Relaxed surfaces of Sc5In7Sn8 (P4/m)

Miller indices refer to the conventional cell with roughly a = 10.1 Å, c = 4.5 Å. A slab's termination, or an adsorbate's site, needn't be the most stable one. Unless it was free, the lattice is the bulk crystal's, which may come from another functional.

A (131) slab (28 In, 20 Sc and 32 Sn atoms), relaxed in r2SCAN:
80
Lattice="11.0743 0 0 -5.0998 16.2291 0 0 0 22.9478" pbc="T T F"
In 6.735 1.833 7.349
In -1.331 13.308 7.303
In -4.075 14.849 7.319
In 9.387 0.178 7.418
Sn 3.986 3.448 7.445
Sn 6.784 5.001 7.442
In -1.527 6.703 7.358
Sn 1.194 8.349 7.445
Sn 6.8 8.368 7.449
Sn 6.898 11.589 7.434
In 1.301 11.667 7.406
In 1.478 14.86 7.387
Sn 1.039 1.755 7.484
Sn 1.168 5.107 7.478
Sn 4.09 9.995 7.477
Sc 9.533 3.468 7.741
Sc 3.82 0.301 7.756
Sc -1.551 9.981 7.823
Sc 4.028 6.716 7.922
Sc 4.228 13.149 7.865
In 5.78 0.389 10.069
In 8.518 1.91 10.146
In 3 1.96 10.111
In 8.692 5.167 10.117
In 0.465 10.036 10.111
Sn -2.271 11.724 10.11
Sn -2.185 14.932 10.093
In 0.269 3.502 10.196
Sn 3.031 5.089 10.215
Sc 0.447 6.779 10.221
Sn 5.968 6.785 10.15
Sn -2.298 8.339 10.15
Sn 3.142 8.434 10.17
Sn 3.161 11.696 10.17
Sn 6.088 13.349 10.154
In 3.274 14.996 10.15
Sc 0.242 0.274 10.34
Sc 5.785 3.655 10.253
Sc 5.997 10.08 10.317
Sc 0.465 13.339 10.358
Sc 7.724 6.903 12.608
Sc 2.401 10.067 12.59
Sc -3.13 13.327 12.631
Sc 7.519 0.399 12.727
Sn 4.935 2.088 12.732
Sc 2.181 3.522 12.695
Sn 1.998 0.392 12.798
In 10.348 2.01 12.831
In 7.698 3.675 12.752
In 4.966 5.217 12.837
In -0.552 5.267 12.802
In -0.407 8.41 12.798
Sn 7.853 10.057 12.794
Sn -0.295 11.711 12.778
Sn 5.138 11.682 12.838
In 2.402 13.37 12.837
Sn -0.275 14.972 12.778
Sn 5.164 15.067 12.798
In 2.186 6.788 12.878
Sn 5.051 8.474 12.855
Sc 3.938 0.461 15.026
Sc -1.362 10.257 15.083
Sc 4.417 13.425 15.125
Sc 9.507 3.709 15.207
Sc 4.146 6.876 15.192
Sn 6.798 2.07 15.47
Sn 1.182 2.176 15.506
Sn 3.98 3.729 15.503
Sn 6.927 5.422 15.464
In -1.421 6.999 15.53
In 1.565 11.739 15.542
Sn 7.042 11.817 15.514
Sn -1.224 13.411 15.471
Sn -3.933 15.038 15.499
Sn 1.672 15.057 15.503
In 9.493 0.474 15.59
In 1.231 5.344 15.599
In 1.389 8.546 15.561
In 6.942 8.558 15.629
In 4.197 10.099 15.645

A (121) slab (28 In, 20 Sc and 32 Sn atoms), relaxed in r2SCAN with the first 30 atoms held:
80
Lattice="11.0743 0 0 3.983 13.1507 0 0 0 27.9041" pbc="T T F"
Sn 2.051 5.935 11.693
Sc 7.515 5.943 11.731
In 10.345 7.55 12.03
Sn 4.907 7.571 11.951
In 7.707 9.181 12.266
Sc 13.264 9.019 12.391
In 4.979 10.702 12.651
In 10.516 10.702 12.651
Sc 7.768 12.384 12.912
In 13.325 12.223 13.037
In 6.704 0.703 13.273
Sn 1.067 0.682 13.352
Sn 3.924 2.318 13.61
Sc 9.534 2.31 13.572
Sn 6.773 3.879 13.937
Sn 1.176 3.886 13.967
Sc 3.983 5.502 14.273
In 9.52 5.502 14.273
Sn 6.79 7.118 14.579
Sn 12.268 7.125 14.609
Sn 4.042 8.686 14.936
Sc 9.506 8.694 14.975
Sn 6.899 10.322 15.194
In 12.336 10.301 15.274
In 9.699 11.932 15.51
Sc 4.181 11.77 15.635
In 2.987 0.302 15.895
In 8.524 0.302 15.895
Sc 5.777 1.985 16.155
In 11.333 1.823 16.28
Sn 6.797 11.773 7.625
In 5.538 0.084 7.777
Sn 8.237 1.584 8.133
Sn 2.882 1.717 8.062
Sc 0.133 0.32 8.367
Sn 11.157 3.317 8.426
In 8.366 4.817 8.603
Sn 2.89 4.864 8.666
Sc 5.501 3.263 8.779
In 5.752 6.524 8.859
In 3.016 7.975 9.13
In 8.565 7.924 9.279
Sc 11.285 6.212 9.388
In 11.372 9.393 9.564
Sc 5.787 9.623 9.833
In 8.807 11.014 9.838
Sn 14.058 10.948 9.896
Sc 11.544 12.595 10.427
Sn 6.012 12.74 10.469
Sn 4.796 1.073 10.715
Sn 10.218 1.182 10.866
In 7.533 2.728 11.011
Sc 2.009 2.805 11.215
Sn 10.21 4.336 11.383
Sn 4.791 4.438 11.366
In 8.711 3.357 16.491
Sn 3.101 3.459 16.601
Sc 11.471 5.027 16.617
Sn 5.871 5.018 16.831
Sn 3.114 6.556 17.069
Sn 8.795 6.722 17.202
Sc 5.905 8.276 17.289
In 11.41 8.344 17.698
Sn 3.143 9.998 18.027
Sc 11.466 11.562 17.953
Sn 8.754 9.898 18.066
Sn 5.992 11.438 18.454
Sc 2.211 1.385 18.584
Sn 8.933 13.12 18.615
In 14.326 13.06 18.754
In 7.707 1.471 18.954
Sc 7.766 4.664 19.069
In 10.511 3.042 19.237
In 4.982 2.93 19.385
In 2.24 4.404 19.593
Sc 2.514 7.511 19.663
Sn 5.144 6.084 19.798
In 10.669 6.167 19.868
Sn 7.761 7.741 20.042
Sn 5.042 9.151 20.343

A (001) slab (21 In, 15 Sc and 24 Sn atoms), relaxed in r2SCAN with the first 20 atoms held:
60
Lattice="10.0293 0 0 0 10.0293 0 0 0 26.6406" pbc="T T F"
Sc 0 0 12.146
Sn 6.949 1.021 12.146
Sc 3.9 1.981 12.146
Sn 1.021 3.081 12.146
Sc 8.049 3.9 12.146
In 5.015 5.015 12.146
Sc 1.981 6.13 12.146
Sn 9.009 6.949 12.146
Sc 6.13 8.049 12.146
Sn 3.081 9.009 12.146
In 5.015 0 14.494
Sn 2 1.034 14.494
Sn 8.995 2 14.494
In 5.925 3.013 14.494
In 3.013 4.104 14.494
In 0 5.015 14.494
In 7.017 5.925 14.494
In 4.104 7.017 14.494
Sn 1.034 8.03 14.494
Sn 8.03 8.995 14.494
Sn 6.969 1.055 7.321
Sn 1.055 3.061 7.321
Sn 8.974 6.969 7.321
Sn 3.061 8.974 7.321
In 5.015 5.015 7.393
Sc 3.904 1.87 7.74
Sc 8.159 3.904 7.74
Sc 1.87 6.125 7.74
Sc 6.125 8.159 7.74
Sc 0 0 7.937
In 5.015 0 9.837
In 5.926 3.028 9.784
In 3.028 4.104 9.784
In 0 5.015 9.837
In 7.001 5.926 9.784
In 4.104 7.001 9.784
Sn 2.021 1.05 9.868
Sn 8.979 2.021 9.868
Sn 1.05 8.009 9.868
Sn 8.009 8.979 9.868
Sc 0 0 16.591
Sc 3.89 1.972 16.625
Sc 8.057 3.89 16.625
Sc 1.972 6.139 16.625
Sc 6.139 8.057 16.625
In 5.015 5.015 16.874
Sn 6.946 0.973 17.057
Sn 0.973 3.083 17.057
Sn 9.056 6.946 17.057
Sn 3.083 9.056 17.057
In 5.914 3.004 19.236
In 3.004 4.115 19.236
In 7.025 5.914 19.236
In 4.115 7.025 19.236
Sn 1.991 1.02 19.278
Sn 9.009 1.991 19.278
Sn 1.02 8.038 19.278
Sn 8.038 9.009 19.278
In 5.015 0 19.649
In 0 5.015 19.649

A (201) slab (21 In, 15 Sc and 24 Sn atoms), relaxed in r2SCAN with the first 22 atoms held:
60
Lattice="10.0293 0 0 0 13.7406 0 0 0 25.1833" pbc="T T F"
Sc 0 3.21 10.878
In 5.015 10.08 10.878
Sn 8.995 6.275 11.225
In 4.104 13.147 11.223
Sn 3.081 2.465 11.575
Sc 8.049 9.267 11.64
Sn 2 5.57 11.885
In 7.017 12.35 11.969
Sc 6.13 1.765 12.232
Sn 1.021 8.669 12.2
In 5.015 4.815 12.592
In 0 11.686 12.592
Sn 9.009 0.962 12.983
Sc 3.9 7.866 12.952
In 3.013 11.021 13.214
Sn 8.03 4.06 13.299
Sc 1.981 0.364 13.543
Sn 6.949 7.165 13.608
Sn 1.034 3.356 13.958
In 5.925 10.224 13.96
Sc 0 6.42 14.306
In 5.015 13.291 14.306
Sn 9.064 3.144 7.766
In 4.235 10.172 7.927
Sc 0.22 0.281 8.098
Sn 3.17 12.98 8.173
In 7.063 9.097 8.252
Sn 2.091 2.537 8.428
Sc 8.228 6.055 8.493
Sn 1.103 5.452 8.657
In 5.045 1.656 8.819
In 0.063 8.492 9.001
Sc 6.167 12.359 9.087
Sn 9.028 11.322 9.264
In 3.023 7.861 9.484
Sn 7.927 0.945 9.811
Sc 3.841 4.674 9.775
Sn 6.848 3.94 10.042
Sc 1.886 10.852 10.239
In 5.879 7.112 10.383
Sn 1.098 0.156 10.745
In 4.157 2.493 14.612
Sn 8.979 9.449 14.775
Sc 8.109 12.484 14.874
Sn 3.142 5.705 15.094
Sc 6.158 4.866 15.481
Sn 1.968 8.672 15.556
In 7.016 1.665 15.796
Sn 0.936 11.886 15.774
Sc 3.796 11.009 16.074
In 9.965 1.074 16.16
In 5.005 7.962 16.256
Sn 8.99 4.133 16.455
Sc 1.964 3.446 16.676
In 2.897 0.38 16.761
Sn 8.037 7.171 16.767
Sn 6.835 10.335 16.989
Sn 0.969 6.327 17.343
In 5.694 13.171 17.355
In 4.805 2.696 17.649
